Relaxed surfaces of Co3Ni (Pm-3m)

Miller indices refer to the conventional cell with roughly a = 3.5 Å. A slab's termination, or an adsorbate's site, needn't be the most stable one. Unless it was free, the lattice is the bulk crystal's, which may come from another functional.

A (111) slab (18 Co and 6 Ni atoms, net moment 37 μB), relaxed in r2SCAN:
24
Lattice="4.947 0 0 2.4735 4.2842 0 0 0 24.1181" pbc="T T F"
Ni 4.947 2.856 7.002
Co 1.247 0.72 7.085
Co 3.7 0.72 7.085
Co 2.474 2.844 7.085
Co 4.947 1.432 9.001
Co 3.714 3.568 9.001
Co 6.18 3.568 9.001
Ni 2.474 1.428 9.052
Ni 0 0 11.03
Co 2.474 0 11.068
Co 1.237 2.142 11.068
Co 3.71 2.142 11.068
Co 1.237 0.714 13.05
Co 3.71 0.714 13.05
Co 2.474 2.856 13.05
Ni 4.947 2.856 13.088
Ni 2.474 1.428 15.066
Co 4.947 1.424 15.117
Co 3.706 3.572 15.117
Co 6.188 3.572 15.117
Co 2.474 0.012 17.033
Co 1.247 2.136 17.033
Co 3.7 2.136 17.033
Ni 0 0 17.116

A (221) slab (54 Co and 18 Ni atoms, net moment 113.6 μB), relaxed in r2SCAN:
72
Lattice="4.947 0 0 0 14.841 0 0 0 24.5142" pbc="T T F"
Co 1.243 1.171 7.161
Co 3.704 1.171 7.161
Ni 2.474 13.969 7.601
Co 2.474 6.548 7.723
Ni 0 6.604 7.66
Co 0 14.005 7.688
Co 1.226 4.572 8.241
Co 3.721 4.572 8.241
Co 1.222 11.969 8.257
Co 3.725 11.969 8.257
Co 0 2.499 8.717
Ni 2.474 2.526 8.705
Ni 0 9.875 8.743
Co 2.474 9.905 8.799
Co 1.243 0.409 9.331
Co 3.704 0.409 9.331
Co 1.242 7.855 9.294
Co 3.705 7.855 9.294
Co 0 5.784 9.914
Co 2.474 13.176 9.919
Ni 2.474 5.792 9.964
Ni 0 13.192 9.955
Co 1.237 3.721 10.499
Co 3.71 3.721 10.499
Co 1.236 11.108 10.489
Co 3.711 11.108 10.489
Ni 0 1.661 11.071
Co 2.474 1.676 11.089
Ni 2.474 9.045 11.082
Co 0 9.06 11.088
Co 1.236 7.019 11.679
Co 3.711 7.019 11.679
Co 1.237 14.444 11.691
Co 3.71 14.444 11.691
Ni 0 4.947 12.257
Co 2.474 4.947 12.257
Co 0 12.368 12.257
Ni 2.474 12.368 12.257
Co 1.236 2.875 12.835
Co 3.711 2.875 12.835
Co 1.237 10.291 12.823
Co 3.71 10.291 12.823
Co 0 0.834 13.426
Ni 2.474 0.849 13.433
Ni 0 8.233 13.443
Co 2.474 8.218 13.426
Co 1.237 6.173 14.015
Co 3.71 6.173 14.015
Co 1.236 13.627 14.025
Co 3.711 13.627 14.025
Ni 2.474 4.102 14.55
Co 0 4.11 14.6
Ni 0 11.543 14.559
Co 2.474 11.559 14.596
Co 1.242 2.039 15.22
Co 3.705 2.039 15.22
Co 1.243 9.485 15.183
Co 3.704 9.485 15.183
Co 2.474 14.83 15.715
Ni 0 0.019 15.771
Co 0 7.395 15.798
Ni 2.474 7.368 15.81
Co 1.226 5.322 16.274
Co 3.721 5.322 16.274
Co 1.222 12.766 16.257
Co 3.725 12.766 16.257
Co 2.474 3.346 16.792
Co 0 10.73 16.827
Ni 0 3.29 16.854
Ni 2.474 10.766 16.913
Co 1.243 8.723 17.354
Co 3.704 8.723 17.354

A (110) slab (15 Co and 5 Ni atoms, net moment 31.3 μB), relaxed in r2SCAN with the first 8 atoms held:
20
Lattice="3.4981 0 0 0 4.947 0 0 0 25.1508" pbc="T T F"
Co 1.749 1.237 10.72
Co 1.749 3.71 10.72
Ni 0 0 11.957
Co 0 2.474 11.957
Co 1.749 1.237 13.194
Co 1.749 3.71 13.194
Co 0 0 14.431
Ni 0 2.474 14.431
Ni 0 0 7.086
Co 0 2.474 7.166
Co 1.749 1.234 8.214
Co 1.749 3.713 8.214
Co 0 0 9.488
Ni 0 2.474 9.51
Co 1.749 1.227 15.657
Co 1.749 3.72 15.657
Ni 0 0 16.947
Co 0 2.474 16.933
Co 1.749 1.246 17.988
Co 1.749 3.701 17.988

A (100) slab (9 Co and 3 Ni atoms, net moment 19.5 μB), relaxed in r2SCAN with the first 4 atoms held:
12
Lattice="3.4981 0 0 0 3.4981 0 0 0 22.7652" pbc="T T F"
Ni 0 0 10.508
Co 1.749 1.749 10.508
Co 1.749 0 12.257
Co 0 1.749 12.257
Co 1.749 1.749 7.044
Ni 0 0 7.066
Co 1.749 0 8.749
Co 0 1.749 8.749
Ni 0 0 14.041
Co 1.749 1.749 14.021
Co 1.749 0 15.723
Co 0 1.749 15.723
